Relaxed structures: Pnnm RuP2(010) on R-3c GaF3(10-11)

3 cells of RuP2(010) on 2 of GaF3(10-11), with [100] along [1-10-1]; the film is strained by +4.9% and −4.0% in the plane and −0.2% along its normal. The learned potential PET-MAD placed the film on the substrate, for up to three pairs of terminations. DFT then relaxed up to 6 Å on each side of the interface, with the rest of the substrate held and the rest of the film rigid, and the same atoms of each slab alone.

The interface (60 F, 20 Ga, 48 P and 24 Ru atoms), relaxed in r2SCAN+rVV10:
152
Lattice="2.4146 4.6111 0 -7.2437 4.6111 0 0 0 60.48" pbc="T T F"
F 0.557 1.315 7.882
Ga -0.073 1.163 9.465
F -4.769 3.882 9.515
F 0.905 4.684 9.607
F -0.71 2.729 10.118
F -1.553 5.184 10.727
F -6.375 5.256 10.917
Ga -4.731 4.183 11.22
Ga -0.149 4.237 11.204
F -3.261 3.159 11.668
F 1.447 3.191 11.668
F -4.144 5.695 12.101
F 0.686 5.653 12.181
F -3.297 8.045 12.614
F -0.868 3.466 12.777
Ga -2.409 2.484 13.196
Ga -4.859 7.112 13.169
F -6.335 6.051 13.637
F -1.531 6.1 13.646
F -3.074 3.972 14.172
F 1.781 3.962 14.172
F -1.536 1.827 14.719
F -3.95 6.438 14.719
Ga 0 0.818 15.173
Ga -2.415 5.429 15.173
F -5.708 4.42 15.627
F -0.879 4.42 15.627
F 0.657 2.287 16.169
F -1.757 6.898 16.169
F -3.293 4.765 16.712
F 1.536 4.765 16.712
Ga -4.829 3.756 17.166
Ga 0 3.756 17.166
F -1.536 2.747 17.62
F -3.95 7.358 17.62
F -5.487 5.225 18.163
F -0.657 5.225 18.163
F -3.95 3.091 18.705
F 0.879 3.091 18.705
Ga -2.415 2.082 19.159
Ga -4.829 6.694 19.159
F -0.879 1.074 19.613
F -3.293 5.685 19.613
F -1.757 3.551 20.156
F -4.172 8.162 20.156
F -5.708 6.029 20.698
F -0.879 6.029 20.698
Ga 0 0.409 21.152
Ga -2.415 5.02 21.152
F -3.95 4.011 21.606
F 0.879 4.011 21.606
F -0.657 1.878 22.149
F -3.072 6.489 22.149
F -6.365 4.356 22.692
F -1.536 4.356 22.692
Ga -4.829 3.347 23.146
Ga 0 3.347 23.146
F -3.288 2.349 23.535
F -5.742 6.939 23.687
F 0.68 4.808 24.135
F -4.247 4.829 24.151
F -0.878 2.672 24.658
F -3.352 7.338 24.673
Ga -2.417 1.684 25.081
Ga -4.829 6.28 25.201
F -1.552 5.317 25.446
F -6.387 5.357 25.846
F -3.091 3.162 25.99
F -5.544 7.714 26.265
F -3.868 5.614 26.639
F -1.58 1.053 26.671
Ga -2.266 4.544 27.013
Ga 2.237 4.59 27.205
F -0.812 3.638 27.486
F -3.443 8.225 27.658
F -1.78 6.071 28.067
F -3.343 3.885 28.419
F 1.957 4.836 28.97
Ga -2.39 7.559 29.063
F -5.276 6.177 29.41
P -0.236 3.56 30.657
P -2.462 4.948 30.766
P -4.95 6.601 30.908
Ru 1.905 4.188 31.489
Ru -2.852 7.222 31.462
Ru -0.444 5.768 31.635
P -0.811 2.013 32.183
P -3.227 3.495 32.238
P -5.684 4.96 32.172
P 1.579 3.512 33.612
P -0.827 5.059 33.683
P -3.228 6.568 33.661
Ru -0.457 2.731 34.402
Ru -2.889 4.267 34.429
Ru -5.292 5.807 34.374
P -0.113 0.441 35.114
P -4.944 3.505 35.143
P -2.519 1.988 35.152
P -0.107 3.498 36.592
P -2.521 5.035 36.592
P -4.936 6.572 36.592
Ru 1.94 4.276 37.334
Ru -0.474 5.813 37.334
Ru -2.889 7.35 37.334
P -0.84 1.978 38.078
P -3.255 3.515 38.078
P -5.669 5.052 38.078
P 1.577 3.514 39.532
P -0.838 5.051 39.532
P -3.252 6.588 39.532
Ru -0.473 2.74 40.275
Ru -2.888 4.277 40.275
Ru -5.303 5.814 40.275
P -0.108 0.426 41.017
P -2.523 1.963 41.017
P -4.937 3.5 41.017
P -0.107 3.498 42.472
P -2.521 5.035 42.472
P -4.936 6.572 42.472
Ru 1.94 4.276 43.214
Ru -0.474 5.813 43.214
Ru -2.889 7.35 43.214
P -0.84 1.978 43.958
P -3.255 3.515 43.958
P -5.669 5.052 43.958
P 1.577 3.514 45.412
P -0.838 5.051 45.412
P -3.252 6.588 45.412
Ru -0.473 2.74 46.155
Ru -2.888 4.277 46.155
Ru -5.303 5.814 46.155
P -0.108 0.426 46.897
P -2.523 1.963 46.897
P -4.937 3.5 46.897
P -0.113 3.518 48.352
P -2.527 5.055 48.352
P -4.942 6.593 48.352
Ru 1.944 4.264 49.071
Ru -0.471 5.801 49.071
Ru -2.885 7.338 49.071
P -0.844 1.974 49.827
P -3.258 3.511 49.827
P -5.673 5.048 49.827
P 1.561 3.487 51.276
P -0.854 5.024 51.276
P -3.268 6.561 51.276
Ru -0.495 2.685 51.93
Ru -2.91 4.222 51.93
Ru -5.324 5.759 51.93
P -0.189 0.444 52.72
P -2.604 1.981 52.72
P -5.019 3.518 52.72

The strained slab of Pnnm RuP2(010) alone (48 P and 24 Ru atoms), relaxed in r2SCAN+rVV10:
72
Lattice="2.4146 4.6111 0 -7.2437 4.6111 0 0 0 35.84" pbc="T T F"
P -0.267 3.547 6.872
P -2.681 5.083 6.871
P -5.096 6.621 6.872
Ru 1.844 4.205 7.762
Ru -0.57 5.743 7.762
Ru -2.985 7.28 7.762
P -0.927 2.003 8.359
P -3.341 3.54 8.359
P -5.756 5.077 8.359
P 1.503 3.527 9.83
P -0.911 5.064 9.831
P -3.326 6.601 9.83
Ru -0.544 2.751 10.58
Ru -2.959 4.288 10.58
Ru -5.374 5.825 10.58
P -0.191 0.464 11.312
P -2.606 2.001 11.312
P -5.02 3.538 11.312
P -0.185 3.509 12.769
P -2.6 5.046 12.769
P -5.014 6.583 12.769
Ru 1.862 4.286 13.512
Ru -0.553 5.824 13.512
Ru -2.967 7.361 13.512
P -0.918 1.988 14.255
P -3.333 3.526 14.255
P -5.747 5.062 14.255
P 1.499 3.525 15.71
P -0.916 5.062 15.71
P -3.33 6.599 15.71
Ru -0.552 2.751 16.452
Ru -2.966 4.288 16.452
Ru -5.381 5.825 16.452
P -0.186 0.437 17.195
P -2.601 1.974 17.195
P -5.016 3.511 17.195
P -0.185 3.509 18.649
P -2.6 5.046 18.649
P -5.014 6.583 18.649
Ru 1.862 4.286 19.391
Ru -0.553 5.824 19.391
Ru -2.967 7.361 19.391
P -0.918 1.988 20.135
P -3.333 3.526 20.135
P -5.747 5.062 20.135
P 1.499 3.525 21.589
P -0.916 5.062 21.589
P -3.33 6.599 21.589
Ru -0.552 2.751 22.332
Ru -2.966 4.288 22.332
Ru -5.381 5.825 22.332
P -0.186 0.437 23.074
P -2.601 1.974 23.074
P -5.016 3.511 23.074
P -0.191 3.529 24.529
P -2.606 5.066 24.529
P -5.02 6.603 24.529
Ru 1.865 4.275 25.248
Ru -0.549 5.812 25.248
Ru -2.964 7.349 25.248
P -0.922 1.985 26.005
P -3.337 3.522 26.005
P -5.751 5.059 26.005
P 1.482 3.498 27.454
P -0.932 5.035 27.454
P -3.347 6.572 27.454
Ru -0.574 2.696 28.107
Ru -2.988 4.233 28.107
Ru -5.403 5.77 28.107
P -0.268 0.455 28.897
P -2.682 1.992 28.897
P -5.097 3.529 28.897

The interface (60 F, 20 Ga, 48 P and 24 Ru atoms), relaxed in r2SCAN+rVV10:
152
Lattice="2.4146 4.6111 0 -7.2437 4.6111 0 0 0 60.48" pbc="T T F"
F 0.577 1.336 7.896
Ga -0.072 1.169 9.463
F -4.763 3.894 9.506
F 0.918 4.688 9.602
F -0.718 2.734 10.119
F -1.549 5.197 10.728
F -6.376 5.26 10.918
Ga -4.727 4.195 11.214
Ga -0.146 4.242 11.195
F -3.267 3.163 11.668
F 1.448 3.202 11.664
F -4.145 5.708 12.092
F 0.689 5.649 12.177
F -3.293 8.05 12.605
F -0.871 3.473 12.761
Ga -2.409 2.486 13.186
Ga -4.856 7.12 13.161
F -6.334 6.062 13.63
F -1.524 6.102 13.643
F -3.083 3.969 14.167
F 1.774 3.966 14.163
F -1.536 1.827 14.707
F -3.95 6.438 14.707
Ga 0 0.818 15.161
Ga -2.415 5.429 15.161
F -5.708 4.42 15.615
F -0.879 4.42 15.615
F 0.657 2.287 16.157
F -1.757 6.898 16.157
F -3.293 4.765 16.7
F 1.536 4.765 16.7
Ga -4.829 3.756 17.154
Ga 0 3.756 17.154
F -1.536 2.747 17.608
F -3.95 7.358 17.608
F -5.487 5.225 18.151
F -0.657 5.225 18.151
F -3.95 3.091 18.693
F 0.879 3.091 18.693
Ga -2.415 2.082 19.147
Ga -4.829 6.694 19.147
F -0.879 1.074 19.601
F -3.293 5.685 19.601
F -1.757 3.551 20.144
F -4.172 8.162 20.144
F -5.708 6.029 20.687
F -0.879 6.029 20.687
Ga 0 0.409 21.141
Ga -2.415 5.02 21.141
F -3.95 4.011 21.594
F 0.879 4.011 21.594
F -0.657 1.878 22.137
F -3.072 6.489 22.137
F -6.365 4.356 22.68
F -1.536 4.356 22.68
Ga -4.829 3.347 23.134
Ga 0 3.347 23.134
F -3.288 2.349 23.522
F -5.742 6.936 23.675
F -4.242 4.831 24.134
F 0.676 4.807 24.128
F -0.883 2.674 24.644
F -3.346 7.331 24.663
Ga -2.421 1.684 25.069
Ga -4.827 6.278 25.188
F -1.557 5.316 25.43
F -6.384 5.357 25.835
F -3.089 3.164 25.977
F -5.544 7.709 26.253
F -3.871 5.617 26.631
F -1.579 1.05 26.655
Ga -2.268 4.546 27
Ga 2.237 4.587 27.191
F -0.815 3.637 27.475
F -3.442 8.226 27.645
F -1.783 6.069 28.059
F -3.344 3.881 28.403
F 1.958 4.828 28.957
Ga -2.392 7.559 29.052
F -5.281 6.179 29.399
P -0.243 3.564 30.645
P -2.469 4.953 30.755
P -4.956 6.605 30.897
Ru 1.899 4.192 31.477
Ru -2.858 7.226 31.451
Ru -0.451 5.771 31.624
P -0.818 2.017 32.171
P -3.234 3.499 32.226
P -5.69 4.965 32.16
P 1.572 3.515 33.6
P -3.236 6.571 33.65
P -0.834 5.063 33.671
Ru -0.464 2.735 34.39
Ru -2.897 4.27 34.417
Ru -5.299 5.81 34.362
P -0.121 0.445 35.102
P -2.526 1.991 35.14
P -4.952 3.508 35.131
P -0.114 3.502 36.58
P -2.528 5.039 36.58
P -4.943 6.576 36.58
Ru 1.933 4.279 37.322
Ru -0.481 5.816 37.322
Ru -2.896 7.353 37.322
P -0.847 1.981 38.066
P -3.262 3.518 38.066
P -5.676 5.055 38.066
P 1.57 3.518 39.52
P -0.845 5.055 39.52
P -3.259 6.592 39.52
Ru -0.48 2.744 40.263
Ru -2.895 4.281 40.263
Ru -5.31 5.818 40.263
P -0.115 0.429 41.005
P -2.53 1.966 41.005
P -4.944 3.503 41.005
P -0.114 3.502 42.459
P -2.528 5.039 42.459
P -4.943 6.576 42.459
Ru 1.933 4.279 43.202
Ru -0.481 5.816 43.202
Ru -2.896 7.353 43.202
P -0.847 1.981 43.945
P -3.262 3.518 43.945
P -5.676 5.055 43.945
P 1.57 3.518 45.4
P -0.845 5.055 45.4
P -3.259 6.592 45.4
Ru -0.48 2.744 46.142
Ru -2.895 4.281 46.142
Ru -5.31 5.818 46.142
P -0.115 0.429 46.885
P -2.53 1.966 46.885
P -4.944 3.503 46.885
P -0.12 3.522 48.34
P -2.535 5.059 48.34
P -4.949 6.596 48.34
Ru 1.937 4.268 49.059
Ru -0.478 5.805 49.059
Ru -2.893 7.342 49.059
P -0.851 1.978 49.815
P -3.265 3.515 49.815
P -5.68 5.052 49.815
P 1.553 3.491 51.264
P -0.861 5.028 51.264
P -3.276 6.565 51.264
Ru -0.502 2.689 51.917
Ru -2.917 4.226 51.917
Ru -5.332 5.763 51.917
P -0.197 0.447 52.708
P -2.611 1.984 52.708
P -5.026 3.522 52.708

The interface (60 F, 20 Ga, 48 P and 24 Ru atoms), relaxed in r2SCAN+rVV10:
152
Lattice="2.4146 4.6111 0 -7.2437 4.6111 0 0 0 60.48" pbc="T T F"
F -6.518 5.221 7.47
Ga -6.765 5.318 9.174
F 1.21 4.603 9.503
F -0.13 2.316 9.891
F -5.05 5.684 9.962
F -3.628 8.217 10.014
F -1.46 4.764 10.178
Ga -0.014 4.04 10.856
Ga -4.77 4.268 11.167
F -3.421 3.079 11.406
F 1.513 3.172 11.621
F 0.549 5.571 11.953
F -4.062 5.66 12.191
F -0.924 3.378 12.418
F -3.336 8.213 12.616
Ga -2.404 2.425 12.984
Ga -4.843 7.14 13.095
F -6.355 6.064 13.504
F -1.547 6.142 13.512
F -3.001 3.947 13.971
F 1.722 3.971 14.079
F -1.536 1.827 14.579
F -3.95 6.438 14.579
Ga 0 0.818 15.033
Ga -2.415 5.429 15.033
F -5.708 4.42 15.487
F -0.879 4.42 15.487
F 0.657 2.287 16.03
F -1.757 6.898 16.03
F -3.293 4.765 16.573
F 1.536 4.765 16.573
Ga -4.829 3.756 17.026
Ga 0 3.756 17.026
F -1.536 2.747 17.48
F -3.95 7.358 17.48
F -5.487 5.225 18.023
F -0.657 5.225 18.023
F -3.95 3.091 18.566
F 0.879 3.091 18.566
Ga -2.415 2.082 19.02
Ga -4.829 6.694 19.02
F -0.879 1.074 19.474
F -3.293 5.685 19.474
F -1.757 3.551 20.016
F -4.172 8.162 20.016
F -5.708 6.029 20.559
F -0.879 6.029 20.559
Ga 0 0.409 21.013
Ga -2.415 5.02 21.013
F -3.95 4.011 21.467
F 0.879 4.011 21.467
F -0.657 1.878 22.01
F -3.072 6.489 22.01
F -6.365 4.356 22.552
F -1.536 4.356 22.552
Ga -4.829 3.347 23.006
Ga 0 3.347 23.006
F -3.319 2.325 23.453
F -5.699 6.968 23.476
F -4.133 4.812 23.95
F 0.61 4.795 24.107
F -0.895 2.646 24.521
F -3.325 7.347 24.553
Ga -2.472 1.734 25.031
Ga -4.791 6.231 24.958
F -6.384 5.216 25.346
F -1.55 5.375 25.55
F -3.051 3.216 25.978
F -5.625 7.591 26.07
F -3.961 5.637 26.484
F -1.505 1.146 26.652
Ga 2.245 4.557 26.712
Ga -2.389 4.623 27.134
F -0.887 3.816 27.633
F -6.101 4.085 27.833
F -2.065 6.239 28.127
F -3.576 4.045 28.429
Ga -2.684 7.63 29.186
F -4.32 6.825 29.61
F -0.261 0.603 29.774
P -2.424 2.553 30.964
P -4.634 3.969 31.213
P 0.106 1.022 31.29
Ru -5.007 6.279 31.807
Ru -0.245 3.196 31.871
Ru -2.555 4.719 31.917
P 1.801 3.966 32.546
P -0.554 5.641 32.521
P -2.951 7.057 32.587
P -0.543 2.526 33.993
P -2.939 4.066 34.009
P -5.369 5.604 33.958
Ru -0.168 0.209 34.707
Ru -2.578 1.752 34.735
Ru -4.998 3.287 34.729
P 0.187 4.072 35.47
P -2.216 5.608 35.484
P -4.641 7.136 35.462
P 0.192 0.969 36.918
P -2.223 2.506 36.918
P -4.638 4.043 36.918
Ru -0.176 3.283 37.661
Ru -2.59 4.82 37.661
Ru -5.005 6.357 37.661
P 1.873 4.059 38.404
P -0.542 5.596 38.404
P -2.956 7.134 38.404
P -0.539 2.522 39.859
P -2.954 4.059 39.859
P -5.368 5.596 39.859
Ru -0.175 0.211 40.601
Ru -2.59 1.748 40.601
Ru -5.004 3.285 40.601
P 0.19 4.045 41.344
P -2.224 5.582 41.344
P -4.639 7.119 41.344
P 0.192 0.969 42.798
P -2.223 2.506 42.798
P -4.638 4.043 42.798
Ru -0.176 3.283 43.54
Ru -2.59 4.82 43.54
Ru -5.005 6.357 43.54
P 1.873 4.059 44.284
P -0.542 5.596 44.284
P -2.956 7.134 44.284
P -0.539 2.522 45.738
P -2.954 4.059 45.738
P -5.368 5.596 45.738
Ru -0.175 0.211 46.481
Ru -2.59 1.748 46.481
Ru -5.004 3.285 46.481
P 0.19 4.045 47.223
P -2.224 5.582 47.223
P -4.639 7.119 47.223
P 0.186 0.989 48.679
P -2.229 2.526 48.679
P -4.644 4.063 48.679
Ru -0.172 3.272 49.397
Ru -2.587 4.809 49.397
Ru -5.002 6.346 49.397
P 1.869 4.056 50.154
P -0.545 5.593 50.154
P -2.96 7.13 50.154
P -0.555 2.495 51.603
P -2.97 4.032 51.603
P -5.385 5.569 51.603
Ru -0.197 0.156 52.256
Ru -2.611 1.693 52.256
Ru -5.026 3.23 52.256
P 0.109 4.063 53.046
P -2.306 5.6 53.046
P -4.72 7.137 53.046
